Relaxed structures from a DFT study of Si substituting for Sc at the coincidence interface of Al3Sc(111) with Ru(0001)

They can include metastable forms and reference structures, such as a clean host or a free molecule. Learned potentials proposed many of the starting structures, and made any amorphous part.

A periodic cell (Al54Ru52Sc17Si), relaxed in r2SCAN with the first 25 atoms held:
124
Lattice="8.6688 5.0049 0 -8.6688 5.0049 0 0 0 22.5399" pbc="T T T"
Ru -1.45 5.388 18.533
Ru 0.716 7.213 18.533
Ru -1.947 8.177 18.533
Ru -0.723 2.644 18.589
Ru -3.371 3.463 18.593
Ru 3.981 3.914 18.589
Ru -5.94 4.21 18.589
Ru 1.167 4.574 18.629
Ru 6.015 5.798 18.593
Ru -3.961 6.318 18.629
Ru 3.344 6.512 18.593
Ru 0.113 9.886 18.629
Ru 1.996 1.921 18.665
Al 3.461 2.65 20.705
Al -2.259 2.723 20.696
Al 0.632 2.825 20.705
Al 4.818 5.204 20.696
Al -6.774 5.293 20.705
Al 3.428 7.845 20.696
Al -0.73 5.262 20.84
Al -2.417 7.616 20.84
Al 0.465 7.9 20.84
Sc -3.724 5.145 20.895
Sc 7.648 5.263 20.895
Sc 2.064 5.365 20.895
Al 0.609 1.133 0.639
Al 2.061 3.619 0.648
Al -3.715 3.609 0.69
Sc -0.82 3.614 0.667
Sc 4.924 3.628 0.662
Al -5.173 6.13 0.656
Al -2.265 6.119 0.682
Al 6.369 6.14 0.687
Al 0.604 6.16 0.679
Al 3.514 6.15 0.664
Al -0.854 8.621 0.689
Sc 2.066 8.656 0.662
Al -0.801 1.996 3.044
Sc 2.089 1.984 3.023
Al 0.648 4.49 3.032
Al 3.545 4.481 3.033
Al 6.416 4.483 3.048
Al -3.688 6.986 3.046
Sc -0.797 6.993 3.038
Al 2.095 7.014 3.047
Sc 4.981 6.993 3.049
Al 0.647 9.498 3.034
Al -5.132 4.493 3.054
Al -2.238 4.488 3.066
Al 3.582 2.836 5.398
Al -2.207 2.856 5.441
Al 0.679 2.859 5.396
Al -6.538 5.343 5.415
Sc 2.14 5.346 5.388
Al 5.029 5.345 5.406
Al -0.757 5.356 5.408
Sc 7.906 5.362 5.413
Al -2.214 7.858 5.398
Al 0.694 7.86 5.393
Al 3.568 7.857 5.427
Sc -3.644 5.339 5.481
Al 2.193 3.728 7.742
Al 0.792 6.208 7.735
Al -2.191 1.275 7.837
Al 0.677 1.256 7.769
Sc 5.072 3.686 7.754
Sc -0.691 3.786 7.766
Al -5.066 6.162 7.837
Al -2.144 6.246 7.831
Al 3.672 6.193 7.762
Sc 2.099 8.705 7.784
Al -0.742 8.794 7.778
Al -3.65 3.667 8.018
Sc 2.143 2.13 10.088
Sc -0.41 7.241 10.082
Al 3.9 4.452 10.226
Al 0.955 4.64 10.239
Al 6.504 4.842 10.228
Al 2.724 6.814 10.2
Al -0.786 2.408 10.273
Al -5.661 4.504 10.334
Al -8.256 4.872 10.278
Al -1.769 4.983 10.304
Al -3.582 7.097 10.259
Si -3.481 3.219 10.592
Ru -1.135 1.054 12.325
Ru 3.562 2.302 12.342
Ru 0.816 3.042 12.34
Ru 2.735 5.005 12.287
Ru 0.112 5.727 12.342
Ru 4.792 6.762 12.293
Ru -0.504 8.5 12.347
Ru -1.83 3.723 12.384
Ru 5.489 4.151 12.371
Ru -4.426 4.622 12.399
Ru -7.078 5.395 12.386
Ru -2.432 6.507 12.36
Ru 2.119 7.743 12.364
Ru 3.928 3.848 14.434
Ru -5.996 4.222 14.448
Ru 1.269 4.576 14.438
Ru -1.387 5.335 14.447
Ru 5.978 5.735 14.429
Ru 3.266 6.527 14.407
Ru 0.625 7.285 14.425
Ru -2.024 8.07 14.446
Ru 1.983 1.925 14.459
Ru -0.69 2.623 14.452
Ru -3.376 3.4 14.462
Ru -4.028 6.18 14.459
Ru 0.009 9.988 14.456
Ru -1.099 1.107 16.522
Ru 3.523 2.328 16.524
Ru 0.857 3.044 16.526
Ru -1.811 3.805 16.514
Ru 5.525 4.24 16.505
Ru -4.447 4.648 16.522
Ru 2.818 4.987 16.507
Ru -7.096 5.385 16.523
Ru 0.175 5.733 16.485
Ru -2.466 6.563 16.491
Ru 4.859 6.894 16.498
Ru 2.22 7.682 16.516
Ru -0.426 8.447 16.484

A periodic cell (Al54Ru52Sc17Si), relaxed in r2SCAN with the first 25 atoms held:
124
Lattice="8.6688 5.0049 0 -8.6688 5.0049 0 0 0 22.5399" pbc="T T T"
Ru -1.45 5.388 18.533
Ru 0.716 7.213 18.533
Ru -1.947 8.177 18.533
Ru -0.723 2.644 18.589
Ru -3.371 3.463 18.593
Ru 3.981 3.914 18.589
Ru -5.94 4.21 18.589
Ru 1.167 4.574 18.629
Ru 6.015 5.798 18.593
Ru -3.961 6.318 18.629
Ru 3.344 6.512 18.593
Ru 0.113 9.886 18.629
Ru 1.996 1.921 18.665
Al 3.461 2.65 20.705
Al -2.259 2.723 20.696
Al 0.632 2.825 20.705
Al 4.818 5.204 20.696
Al -6.774 5.293 20.705
Al 3.428 7.845 20.696
Al -0.73 5.262 20.84
Al -2.417 7.616 20.84
Al 0.465 7.9 20.84
Sc -3.724 5.145 20.895
Sc 7.648 5.263 20.895
Sc 2.064 5.365 20.895
Al 0.551 1.096 0.656
Al -3.779 3.571 0.676
Sc -0.884 3.574 0.662
Al 1.999 3.586 0.656
Sc 4.862 3.588 0.662
Al -5.237 6.092 0.657
Al -2.321 6.082 0.685
Al 0.55 6.116 0.684
Al 3.452 6.11 0.677
Al 6.308 6.099 0.677
Al -0.915 8.584 0.685
Sc 2.002 8.616 0.662
Al -0.896 1.93 3.046
Al -5.24 4.425 3.046
Al -2.335 4.421 3.046
Al 0.549 4.424 3.043
Al 3.442 4.423 3.047
Al 6.315 4.422 3.047
Al -3.791 6.932 3.044
Sc -0.899 6.929 3.04
Al 1.994 6.941 3.047
Sc 4.883 6.93 3.036
Al 0.548 9.434 3.043
Sc 1.992 1.924 3.061
Al -2.346 2.765 5.408
Sc -3.797 5.262 5.424
Al -0.901 5.252 5.396
Sc 1.994 5.257 5.423
Al 4.883 5.264 5.408
Sc 7.771 5.272 5.425
Al -2.354 7.773 5.396
Al 0.557 7.77 5.395
Al 3.432 7.762 5.408
Al 0.547 2.763 5.452
Al 3.436 2.76 5.452
Al -6.683 5.263 5.452
Al -3.847 3.605 7.781
Sc 4.967 3.63 7.763
Sc -0.973 3.656 7.763
Al 0.56 6.05 7.765
Al 3.453 6.047 7.781
Al -2.399 6.107 7.768
Al 6.353 6.145 7.78
Sc 1.97 8.509 7.765
Al -0.868 8.642 7.767
Al 0.58 1.149 7.933
Al 2.018 3.538 7.929
Al -5.304 6.104 7.936
Sc -0.904 6.933 10.062
Sc 4.872 6.941 10.135
Al -0.802 2.193 10.215
Al 3.614 4.212 10.211
Al -5.52 4.381 10.218
Al 0.597 4.388 10.211
Al -2.581 4.582 10.206
Al 6.573 4.567 10.198
Al 1.97 6.652 10.207
Al -3.844 6.912 10.215
Al 0.549 9.498 10.214
Si 1.998 1.92 10.471
Ru -1.181 1.049 12.331
Ru 3.541 2.359 12.305
Ru 0.839 3.037 12.297
Ru -4.334 4.597 12.334
Ru 2.835 5.102 12.337
Ru -7.063 5.364 12.302
Ru 0.245 5.807 12.299
Ru -2.434 6.496 12.303
Ru -0.493 8.465 12.304
Ru -1.781 3.761 12.374
Ru 5.485 4.256 12.371
Ru 2.295 7.734 12.379
Ru 4.887 6.92 12.57
Ru -0.659 2.634 14.439
Ru 3.947 3.86 14.441
Ru -5.965 4.264 14.441
Ru 1.302 4.588 14.424
Ru -1.327 5.368 14.408
Ru -4.014 6.186 14.426
Ru 0.67 7.322 14.408
Ru -2.02 8.076 14.409
Ru 0.03 9.991 14.425
Ru 1.996 1.919 14.452
Ru -3.313 3.488 14.493
Ru 6.014 5.728 14.491
Ru 3.292 6.542 14.495
Ru -1.069 1.109 16.525
Ru 3.537 2.326 16.521
Ru 0.873 3.052 16.52
Ru -1.769 3.831 16.515
Ru 5.532 4.227 16.517
Ru -4.437 4.676 16.526
Ru 2.824 4.978 16.526
Ru -7.091 5.389 16.521
Ru 0.197 5.753 16.467
Ru -2.454 6.568 16.467
Ru 4.887 6.923 16.514
Ru 2.224 7.715 16.516
Ru -0.422 8.455 16.467

A periodic cell (Al54Ru52Sc17Si), relaxed in r2SCAN with the first 25 atoms held:
124
Lattice="8.6688 5.0049 0 -8.6688 5.0049 0 0 0 22.5399" pbc="T T T"
Ru -1.45 5.388 18.533
Ru 0.716 7.213 18.533
Ru -1.947 8.177 18.533
Ru -0.723 2.644 18.589
Ru -3.371 3.463 18.593
Ru 3.981 3.914 18.589
Ru -5.94 4.21 18.589
Ru 1.167 4.574 18.629
Ru 6.015 5.798 18.593
Ru -3.961 6.318 18.629
Ru 3.344 6.512 18.593
Ru 0.113 9.886 18.629
Ru 1.996 1.921 18.665
Al 3.461 2.65 20.705
Al -2.259 2.723 20.696
Al 0.632 2.825 20.705
Al 4.818 5.204 20.696
Al -6.774 5.293 20.705
Al 3.428 7.845 20.696
Al -0.73 5.262 20.84
Al -2.417 7.616 20.84
Al 0.465 7.9 20.84
Sc -3.724 5.145 20.895
Sc 7.648 5.263 20.895
Sc 2.064 5.365 20.895
Al 0.552 1.096 0.644
Al 1.999 3.587 0.645
Al -5.233 6.093 0.647
Al -3.777 3.572 0.674
Sc -0.882 3.573 0.66
Sc 4.861 3.591 0.66
Al -2.318 6.085 0.688
Al 0.549 6.12 0.688
Al 3.454 6.112 0.674
Al 6.31 6.099 0.676
Al -0.914 8.583 0.689
Sc 2.007 8.618 0.66
Al -0.896 1.931 3.034
Sc 1.994 1.927 3.02
Al -5.235 4.428 3.034
Al 0.548 4.426 3.038
Al 3.442 4.427 3.034
Al 6.318 4.423 3.049
Al -3.787 6.933 3.038
Sc 4.883 6.931 3.031
Al 0.55 9.434 3.037
Al -2.33 4.424 3.05
Sc -0.896 6.932 3.067
Al 1.993 6.944 3.05
Al -2.345 2.77 5.406
Al 0.544 2.772 5.4
Al 3.444 2.761 5.401
Al -6.683 5.259 5.401
Sc -3.791 5.264 5.417
Al -0.901 5.265 5.427
Sc 1.996 5.263 5.418
Al 4.889 5.267 5.405
Sc 7.77 5.271 5.418
Al -2.34 7.771 5.428
Al 0.549 7.765 5.427
Al 3.434 7.761 5.405
Al 0.525 1.091 7.775
Al -3.807 3.607 7.782
Sc -0.923 3.597 7.756
Al 1.998 3.621 7.776
Sc 4.891 3.622 7.753
Al -5.217 6.084 7.774
Al 3.44 6.081 7.783
Al 6.34 6.117 7.782
Sc 2.005 8.584 7.755
Al -2.315 6.14 7.898
Al 0.496 6.108 7.897
Al -0.88 8.562 7.896
Sc 1.993 1.932 10.082
Sc 4.877 6.944 10.13
Al -0.876 2.208 10.233
Al -5.49 4.316 10.238
Al 3.662 4.277 10.227
Al 0.521 4.433 10.229
Al 6.564 4.494 10.193
Al -2.512 4.615 10.202
Al 1.916 6.7 10.197
Al -3.76 6.97 10.229
Al 0.553 9.411 10.23
Si -0.895 6.929 10.426
Ru -1.168 1.043 12.332
Ru 3.531 2.361 12.322
Ru 0.841 3.027 12.323
Ru -4.335 4.612 12.342
Ru 2.822 5.094 12.341
Ru -7.054 5.372 12.324
Ru 0.235 5.828 12.283
Ru -2.411 6.494 12.285
Ru -0.507 8.447 12.286
Ru -1.783 3.739 12.368
Ru 5.463 4.269 12.364
Ru 2.311 7.745 12.371
Ru 4.886 6.92 12.571
Ru 1.996 1.918 14.442
Ru -0.66 2.633 14.442
Ru 3.944 3.858 14.442
Ru -5.966 4.266 14.443
Ru 1.297 4.585 14.425
Ru -8.633 4.983 14.425
Ru -1.328 5.364 14.412
Ru -4.015 6.193 14.426
Ru 0.674 7.325 14.412
Ru -2.025 8.078 14.412
Ru -3.319 3.489 14.497
Ru 6.017 5.733 14.494
Ru 3.292 6.537 14.498
Ru -1.066 1.107 16.523
Ru 3.535 2.328 16.523
Ru 0.872 3.05 16.523
Ru -1.77 3.832 16.518
Ru 5.534 4.227 16.519
Ru -4.438 4.681 16.525
Ru 2.821 4.977 16.525
Ru -7.09 5.39 16.523
Ru 0.196 5.753 16.47
Ru -2.454 6.569 16.469
Ru 4.886 6.923 16.517
Ru 2.223 7.714 16.519
Ru -0.422 8.455 16.469

A periodic cell (Al54Ru52Sc17Si), relaxed in r2SCAN with the first 25 atoms held:
124
Lattice="8.6688 5.0049 0 -8.6688 5.0049 0 0 0 22.5399" pbc="T T T"
Ru -1.45 5.388 18.533
Ru 0.716 7.213 18.533
Ru -1.947 8.177 18.533
Ru -0.723 2.644 18.589
Ru -3.371 3.463 18.593
Ru 3.981 3.914 18.589
Ru -5.94 4.21 18.589
Ru 1.167 4.574 18.629
Ru 6.015 5.798 18.593
Ru -3.961 6.318 18.629
Ru 3.344 6.512 18.593
Ru 0.113 9.886 18.629
Ru 1.996 1.921 18.665
Al 3.461 2.65 20.705
Al -2.259 2.723 20.696
Al 0.632 2.825 20.705
Al 4.818 5.204 20.696
Al -6.774 5.293 20.705
Al 3.428 7.845 20.696
Al -0.73 5.262 20.84
Al -2.417 7.616 20.84
Al 0.465 7.9 20.84
Sc -3.724 5.145 20.895
Sc 7.648 5.263 20.895
Sc 2.064 5.365 20.895
Al 0.545 1.105 0.64
Al 1.992 3.591 0.636
Al -5.241 6.099 0.642
Al -3.787 3.58 0.673
Sc -0.89 3.582 0.656
Sc 4.854 3.598 0.657
Al -2.327 6.091 0.673
Al 0.544 6.125 0.675
Al 3.446 6.12 0.67
Al 6.3 6.109 0.664
Al -0.922 8.591 0.677
Sc 1.998 8.626 0.67
Al -0.905 1.947 3.025
Sc 1.981 1.94 3.01
Al -5.245 4.442 3.046
Al -2.349 4.435 3.035
Al 0.535 4.44 3.019
Al 3.434 4.437 3.024
Al 6.305 4.432 3.034
Al -3.804 6.945 3.027
Sc -0.913 6.943 3.013
Sc 4.875 6.941 3.018
Al 1.981 6.951 3.046
Al 0.532 9.448 3.041
Al -2.377 2.799 5.4
Al 0.527 2.774 5.396
Al 3.428 2.767 5.4
Sc 1.984 5.243 5.375
Sc -3.794 5.295 5.402
Al -0.91 5.282 5.373
Al 4.855 5.289 5.391
Sc 7.726 5.315 5.384
Al -2.349 7.799 5.382
Al 0.584 7.811 5.434
Al 3.379 7.797 5.448
Al -6.702 5.228 5.468
Al -2.398 6.126 7.742
Al 0.557 6.094 7.693
Al -0.889 8.688 7.711
Al 0.55 1.078 7.779
Al -3.939 3.636 7.772
Sc 4.909 3.637 7.752
Sc -0.944 3.67 7.754
Al 2.003 3.653 7.775
Al -5.299 6.038 7.779
Al 3.381 6.183 7.763
Al 6.319 6.171 7.768
Si 1.623 8.334 8.32
Sc -0.883 6.972 10.004
Sc 1.989 2.006 10.097
Sc 4.878 6.967 10.128
Al -0.9 2.191 10.194
Al -5.554 4.328 10.213
Al 3.679 4.301 10.226
Al 0.456 4.42 10.238
Al -2.572 4.601 10.189
Al 6.508 4.555 10.164
Al -3.788 6.965 10.236
Al 1.983 6.579 10.284
Al 0.453 9.582 10.289
Ru -1.161 1.037 12.314
Ru 3.549 2.355 12.342
Ru 0.84 3.037 12.333
Ru -4.337 4.599 12.324
Ru -7.03 5.368 12.329
Ru 0.248 5.815 12.314
Ru -2.413 6.493 12.308
Ru -0.497 8.439 12.321
Ru -1.769 3.752 12.361
Ru 5.491 4.231 12.378
Ru 2.833 5.066 12.365
Ru 2.317 7.734 12.393
Ru 4.898 6.915 12.567
Ru 2 1.919 14.448
Ru -0.66 2.63 14.438
Ru -5.958 4.259 14.448
Ru 1.301 4.581 14.435
Ru -8.628 4.983 14.423
Ru -1.326 5.362 14.411
Ru -4.011 6.178 14.428
Ru 0.678 7.32 14.415
Ru -2.014 8.069 14.415
Ru -3.316 3.488 14.489
Ru 3.957 3.855 14.452
Ru 6.026 5.726 14.488
Ru 3.303 6.531 14.5
Ru -1.064 1.106 16.522
Ru 3.538 2.323 16.524
Ru 0.872 3.046 16.525
Ru -1.77 3.829 16.515
Ru 5.538 4.226 16.52
Ru -4.436 4.673 16.526
Ru 2.826 4.975 16.528
Ru -7.087 5.388 16.522
Ru 0.197 5.752 16.472
Ru -2.452 6.565 16.471
Ru 4.893 6.923 16.516
Ru 2.228 7.711 16.52
Ru -0.418 8.454 16.471

A periodic cell (Al54Ru52Sc17Si), relaxed in r2SCAN with the first 25 atoms held:
124
Lattice="8.6688 5.0049 0 -8.6688 5.0049 0 0 0 22.5399" pbc="T T T"
Ru -1.45 5.388 18.533
Ru 0.716 7.213 18.533
Ru -1.947 8.177 18.533
Ru -0.723 2.644 18.589
Ru -3.371 3.463 18.593
Ru 3.981 3.914 18.589
Ru -5.94 4.21 18.589
Ru 1.167 4.574 18.629
Ru 6.015 5.798 18.593
Ru -3.961 6.318 18.629
Ru 3.344 6.512 18.593
Ru 0.113 9.886 18.629
Ru 1.996 1.921 18.665
Al 3.461 2.65 20.705
Al -2.259 2.723 20.696
Al 0.632 2.825 20.705
Al 4.818 5.204 20.696
Al -6.774 5.293 20.705
Al 3.428 7.845 20.696
Al -0.73 5.262 20.84
Al -2.417 7.616 20.84
Al 0.465 7.9 20.84
Sc -3.724 5.145 20.895
Sc 7.648 5.263 20.895
Sc 2.064 5.365 20.895
Al 0.583 1.086 0.649
Al 2.033 3.577 0.647
Al -3.741 3.561 0.681
Sc -0.847 3.566 0.674
Sc 4.897 3.581 0.667
Al -5.202 6.084 0.655
Al -2.286 6.075 0.684
Al 0.58 6.112 0.687
Al 3.489 6.104 0.678
Al 6.345 6.089 0.695
Al -0.881 8.578 0.69
Sc 2.038 8.608 0.664
Sc 2.042 1.914 3.026
Al -5.18 4.416 3.043
Al 3.5 4.411 3.043
Al -3.732 6.917 3.039
Sc -0.841 6.913 3.048
Al 0.6 9.421 3.042
Al -0.839 1.914 3.064
Al -2.271 4.406 3.066
Al 0.604 4.409 3.051
Al 6.376 4.41 3.062
Al 2.05 6.932 3.054
Sc 4.944 6.92 3.06
Al 3.518 2.742 5.392
Al -6.596 5.237 5.395
Sc -3.704 5.237 5.421
Al -0.819 5.222 5.441
Sc 2.078 5.242 5.414
Al 4.965 5.245 5.422
Al 0.629 7.743 5.404
Al 3.514 7.744 5.416
Al -2.266 7.758 5.407
Al -2.256 2.748 5.478
Al 0.617 2.749 5.454
Sc 7.851 5.249 5.458
Al -5.114 6.045 7.707
Al 0.664 1.075 7.838
Al 2.12 3.58 7.773
Sc 5.009 3.577 7.764
Al 0.679 6.036 7.776
Al -2.265 6.085 7.79
Al 3.568 6.073 7.808
Sc 2.065 8.541 7.752
Al -0.784 8.616 7.81
Al -3.745 3.541 7.891
Sc -0.833 3.604 7.904
Al 6.391 6.111 7.9
Sc 2.389 1.859 10.103
Sc -0.725 6.882 10.09
Al 3.981 4.676 10.218
Al 2.183 6.643 10.194
Al 0.771 9.338 10.238
Al -0.274 1.972 10.305
Si -2.697 2.326 10.313
Al -5.272 3.954 10.255
Al 0.856 4.405 10.309
Al 6.75 4.621 10.27
Al -2.726 4.88 10.285
Al -3.545 7.375 10.342
Ru -1.773 3.754 12.266
Ru 2.773 5.028 12.305
Ru -7.079 5.387 12.349
Ru 0.217 5.785 12.344
Ru 4.814 6.901 12.288
Ru -0.483 8.493 12.327
Ru -1.2 1.082 12.359
Ru 3.575 2.346 12.391
Ru 0.882 3.012 12.374
Ru 5.49 4.205 12.38
Ru -4.406 4.708 12.374
Ru -2.428 6.526 12.37
Ru 2.176 7.759 12.371
Ru -0.692 2.66 14.443
Ru -3.333 3.45 14.395
Ru -5.991 4.25 14.445
Ru -8.656 5.004 14.435
Ru -1.351 5.34 14.417
Ru 5.946 5.771 14.443
Ru 3.282 6.542 14.431
Ru 0.643 7.314 14.431
Ru -2.015 8.1 14.44
Ru 1.999 1.915 14.475
Ru 3.939 3.876 14.46
Ru 1.29 4.592 14.454
Ru -4.022 6.201 14.472
Ru -1.1 1.119 16.508
Ru 3.529 2.339 16.534
Ru 0.859 3.047 16.524
Ru -1.807 3.824 16.505
Ru 5.533 4.253 16.512
Ru -4.436 4.651 16.512
Ru 2.824 4.998 16.52
Ru -7.096 5.387 16.525
Ru 0.178 5.748 16.482
Ru -2.452 6.572 16.482
Ru 4.863 6.934 16.494
Ru 2.226 7.698 16.51
Ru -0.425 8.464 16.48

A periodic cell (Al54Ru52Sc17Si), relaxed in r2SCAN with the first 25 atoms held:
124
Lattice="8.6688 5.0049 0 -8.6688 5.0049 0 0 0 22.5399" pbc="T T T"
Ru -1.45 5.388 18.533
Ru 0.716 7.213 18.533
Ru -1.947 8.177 18.533
Ru -0.723 2.644 18.589
Ru -3.371 3.463 18.593
Ru 3.981 3.914 18.589
Ru -5.94 4.21 18.589
Ru 1.167 4.574 18.629
Ru 6.015 5.798 18.593
Ru -3.961 6.318 18.629
Ru 3.344 6.512 18.593
Ru 0.113 9.886 18.629
Ru 1.996 1.921 18.665
Al 3.461 2.65 20.705
Al -2.259 2.723 20.696
Al 0.632 2.825 20.705
Al 4.818 5.204 20.696
Al -6.774 5.293 20.705
Al 3.428 7.845 20.696
Al -0.73 5.262 20.84
Al -2.417 7.616 20.84
Al 0.465 7.9 20.84
Sc -3.724 5.145 20.895
Sc 7.648 5.263 20.895
Sc 2.064 5.365 20.895
Al 1.973 3.561 0.649
Al -5.261 6.064 0.648
Al 0.526 1.069 0.653
Al -3.804 3.541 0.678
Sc -0.91 3.545 0.664
Sc 4.835 3.559 0.674
Al -2.343 6.057 0.688
Al 0.525 6.089 0.689
Al 3.427 6.081 0.694
Al 6.279 6.068 0.681
Al -0.941 8.555 0.684
Sc 1.978 8.588 0.666
Al -0.937 1.882 3.042
Sc 1.955 1.882 3.025
Al -5.28 4.378 3.041
Al 0.509 4.381 3.043
Sc -0.942 6.886 3.05
Al 0.506 9.387 3.038
Al -2.374 4.374 3.052
Al 3.395 4.378 3.065
Al 6.267 4.372 3.065
Al -3.833 6.886 3.052
Al 1.95 6.89 3.063
Sc 4.841 6.877 3.059
Al -2.405 2.697 5.415
Al 0.478 2.696 5.394
Al -6.74 5.196 5.393
Sc -3.854 5.192 5.413
Al -0.964 5.197 5.406
Sc 7.7 5.196 5.419
Al -2.425 7.712 5.441
Al 0.497 7.696 5.407
Al 3.374 7.694 5.423
Al 3.384 2.7 5.455
Sc 1.931 5.193 5.458
Al 4.819 5.186 5.476
Al 0.429 1.005 7.703
Al -3.884 3.485 7.809
Al 1.905 3.493 7.837
Sc -0.998 3.552 7.751
Al -5.321 5.987 7.772
Al -2.473 6.005 7.779
Al 0.494 5.984 7.81
Al -0.956 8.532 7.788
Sc 1.902 8.492 7.765
Sc 4.845 3.529 7.909
Al 3.406 6.029 7.899
Al 6.246 6.078 7.884
Sc 1.705 1.608 10.102
Sc -1.033 6.8 10.088
Al -1.337 2.182 10.248
Al -5.302 3.844 10.221
Al 0.322 4.268 10.238
Al -2.696 4.409 10.198
Al 3.135 3.847 10.312
Al 6.909 4.526 10.278
Si 4.668 5.759 10.325
Al 1.937 6.46 10.272
Al -3.966 6.677 10.313
Al 0.804 8.992 10.34
Ru 0.874 3.046 12.347
Ru 5.476 4.259 12.269
Ru -4.368 4.692 12.308
Ru 0.265 5.785 12.323
Ru -2.437 6.532 12.347
Ru 4.911 6.996 12.286
Ru -1.046 1.062 12.365
Ru 3.498 2.337 12.379
Ru -1.7 3.852 12.366
Ru 2.879 5.107 12.362
Ru -7.086 5.34 12.386
Ru 2.236 7.759 12.381
Ru -0.469 8.446 12.371
Ru -0.657 2.665 14.441
Ru -3.308 3.498 14.43
Ru 3.987 3.876 14.445
Ru 1.328 4.597 14.435
Ru -1.32 5.396 14.431
Ru 5.991 5.766 14.393
Ru 3.361 6.582 14.445
Ru 0.688 7.306 14.44
Ru -2.033 8.111 14.419
Ru 1.992 1.918 14.476
Ru -5.947 4.263 14.46
Ru -8.62 4.988 14.468
Ru -4.004 6.196 14.456
Ru -1.09 1.12 16.51
Ru 3.541 2.341 16.524
Ru 0.875 3.058 16.524
Ru -1.784 3.838 16.509
Ru 5.547 4.264 16.507
Ru -4.422 4.667 16.521
Ru 2.849 5.003 16.509
Ru -7.076 5.389 16.533
Ru 0.206 5.751 16.48
Ru -2.448 6.588 16.482
Ru 4.908 6.941 16.493
Ru 2.247 7.702 16.512
Ru -0.42 8.452 16.482

A slab (Al54Ru52Sc17Si), relaxed in r2SCAN with the first 25 atoms held:
124
Lattice="8.6688 5.0049 0 -8.6688 5.0049 0 0 0 33.41" pbc="T T F"
Ru -1.451 5.388 12.631
Ru 0.715 7.212 12.631
Ru -1.948 8.176 12.631
Ru -0.724 2.643 12.686
Ru -3.372 3.462 12.69
Ru 3.98 3.913 12.686
Ru -5.941 4.21 12.686
Ru 1.166 4.573 12.726
Ru 6.014 5.797 12.69
Ru -3.962 6.317 12.726
Ru 3.343 6.512 12.69
Ru 0.112 9.886 12.726
Ru 1.995 1.92 12.762
Al 3.46 2.649 14.802
Al -2.259 2.723 14.794
Al 0.631 2.825 14.802
Al 4.817 5.203 14.794
Al -6.775 5.292 14.802
Al 3.427 7.845 14.794
Al -0.731 5.261 14.937
Al -2.418 7.616 14.937
Al 0.465 7.899 14.937
Sc -3.725 5.145 14.993
Sc 7.647 5.262 14.993
Sc 2.063 5.365 14.993
Si -3.348 3.452 4.919
Ru -1.094 1.116 6.499
Ru 3.567 2.297 6.501
Ru 0.859 3.054 6.5
Ru -1.633 3.872 6.453
Ru 5.541 4.227 6.505
Ru -4.554 4.733 6.452
Ru 2.882 5.016 6.504
Ru -7.105 5.394 6.5
Ru 0.218 5.752 6.501
Ru -2.438 6.577 6.496
Ru 4.845 6.77 6.457
Ru 2.192 7.692 6.5
Ru -0.44 8.455 6.499
Ru 2.001 1.92 8.517
Ru -0.677 2.655 8.52
Ru -3.344 3.462 8.512
Ru 3.981 3.851 8.522
Ru -6.003 4.227 8.517
Ru 1.318 4.591 8.518
Ru -1.359 5.39 8.508
Ru 6.019 5.763 8.527
Ru -3.997 6.178 8.522
Ru 3.314 6.538 8.527
Ru 0.67 7.302 8.508
Ru -1.992 8.094 8.51
Ru 0.012 9.993 8.515
Ru -1.086 1.124 10.627
Ru 3.532 2.326 10.616
Ru 0.876 3.049 10.615
Ru -1.802 3.833 10.601
Ru 5.547 4.244 10.609
Ru -4.441 4.653 10.606
Ru 2.841 4.985 10.612
Ru -7.094 5.39 10.617
Ru 0.193 5.745 10.579
Ru -2.459 6.572 10.595
Ru 4.887 6.93 10.587
Ru 2.238 7.692 10.62
Ru -0.416 8.455 10.59
Al 0.551 1.097 17.282
Al -3.779 3.568 17.31
Sc -0.882 3.573 17.294
Al 1.999 3.584 17.282
Sc 4.859 3.587 17.296
Al -5.237 6.093 17.284
Al -2.32 6.083 17.318
Al 0.548 6.117 17.318
Al 3.453 6.112 17.31
Al 6.305 6.099 17.311
Al -0.918 8.582 17.317
Sc 2.003 8.618 17.294
Al -0.897 1.929 19.67
Sc 1.991 1.925 19.653
Al -5.235 4.427 19.67
Al -2.334 4.422 19.679
Al 0.549 4.429 19.665
Al 3.437 4.426 19.67
Al 6.315 4.421 19.68
Al -3.788 6.928 19.666
Sc -0.898 6.93 19.668
Al 1.992 6.943 19.68
Sc 4.881 6.929 19.665
Al 0.544 9.434 19.665
Al -2.345 2.76 22.039
Al 0.541 2.758 22.023
Al 3.433 2.766 22.023
Al -6.675 5.262 22.024
Sc -3.792 5.258 22.049
Al -0.904 5.262 22.027
Sc 1.995 5.268 22.048
Al 4.878 5.265 22.041
Sc 7.763 5.27 22.047
Al -2.344 7.771 22.025
Al 0.55 7.765 22.024
Al 3.436 7.767 22.038
Al 0.514 1.086 24.426
Sc -0.891 3.604 24.351
Al 1.991 3.627 24.422
Sc 4.876 3.584 24.351
Al -5.217 6.083 24.425
Al -2.369 6.081 24.425
Al 0.569 6.093 24.425
Al -0.909 8.634 24.422
Sc 1.976 8.611 24.351
Al -3.791 3.568 24.543
Al 3.457 6.116 24.543
Al 6.295 6.114 24.538
Sc 1.984 1.936 26.718
Sc -0.906 6.942 26.716
Al -0.868 1.86 26.776
Al 3.342 4.438 26.775
Al 6.403 4.442 26.773
Al -5.197 4.509 26.779
Al -2.389 4.507 26.778
Al 1.943 6.866 26.776
Al 0.527 4.434 26.887
Al -3.794 6.953 26.884
Al 0.549 9.438 26.885
